Relaxed structures: NiSn with Au on 4 of 10 Ni sites

The cell and atoms relaxed within their starting symmetry. The learned potential PET-MAD chose the sites of any additives.

The crystal (Au4Ni6Sn10), relaxed in r2SCAN:
{"group": "P-1", "cell": {"a": 6.649, "b": 7.088, "c": 8.824, "alpha": 66.45, "beta": 87.97, "gamma": 89.97}, "sites": [["Au", "2i", 0.2024, 0.1025, 0.7976], ["Au", "2i", 0.4022, 0.7023, 0.5981], ["Ni", "1c", 0, 0.5, 0], ["Ni", "1d", 0.5, 0, 0], ["Ni", "2i", 0.0975, 0.8053, 0.4008], ["Ni", "2i", 0.3001, 0.4054, 0.1957], ["Sn", "2i", 0.0286, 0.8073, 0.7016], ["Sn", "2i", 0.164, 0.7674, 0.107], ["Sn", "2i", 0.2242, 0.4272, 0.4813], ["Sn", "2i", 0.3531, 0.3838, 0.9159], ["Sn", "2i", 0.4213, 0.0254, 0.2813]]}
